Relaxed point defects in Zr21Lu6C26 (R-3m)

Each is one defect in a periodic cell, named by the atoms that it adds and removes. Nearby atoms may have rearranged, and its site needn't be the most stable one. Unless it was free, the lattice is the bulk crystal's, which may come from another functional.

One interstitial H atom (C26HLu6Zr21), relaxed in r2SCAN with the lattice free:
54
Lattice="-10.0626 0 0 5.0313 -8.7145 0 -5.0313 2.9048 8.2209" pbc="T T T"
C -5.023 -2.912 0.073
Lu -1.676 -6.789 1.36
Lu 1.692 -6.789 1.36
Zr -5.023 -6.69 1.42
Zr -6.696 -3.877 1.362
Zr -3.35 -3.877 1.362
Lu 0.008 -3.872 1.36
Zr -8.295 -1.023 1.42
Zr -5.023 -0.98 1.362
Zr -1.751 -1.023 1.42
C -5.023 -4.861 2.721
C -10.054 -1.901 2.724
C -6.711 -1.937 2.721
C -3.335 -1.937 2.721
C -11.695 0.94 2.724
C -8.414 0.94 2.724
C -8.346 -4.83 2.776
C -1.7 -4.83 2.776
C -5.023 0.926 2.776
Zr -6.698 -5.812 4.098
Zr -3.348 -5.812 4.098
Zr 0.008 -5.816 4.126
Zr -8.373 -2.912 4.098
Zr -5.023 -2.912 4.098
Zr -1.674 -2.912 4.098
Zr -10.054 -0.007 4.07
Zr -6.698 -0.011 4.098
Zr -3.348 -0.011 4.098
C -5.023 -6.749 5.42
C -8.346 -0.993 5.42
C -1.7 -0.993 5.42
C -1.632 -6.763 5.472
C 1.648 -6.763 5.472
C -6.711 -3.886 5.475
C -3.335 -3.886 5.475
C 0.008 -3.922 5.472
C -5.023 -0.962 5.475
Zr -8.295 -4.801 6.776
Zr -5.023 -4.843 6.834
Zr -1.751 -4.801 6.776
Lu -10.054 -1.951 6.836
Zr -6.696 -1.946 6.834
Zr -3.35 -1.946 6.834
Zr -5.023 0.867 6.776
Lu -11.738 0.966 6.836
Lu -8.371 0.966 6.836
C -5.023 -2.912 8.124
C -8.391 -2.936 8.209
C -1.655 -2.936 8.209
C -6.686 0.017 8.209
C -3.36 0.017 8.209
C -11.759 2.898 8.209
C -8.349 2.898 8.209
H -5.023 2.898 8.209
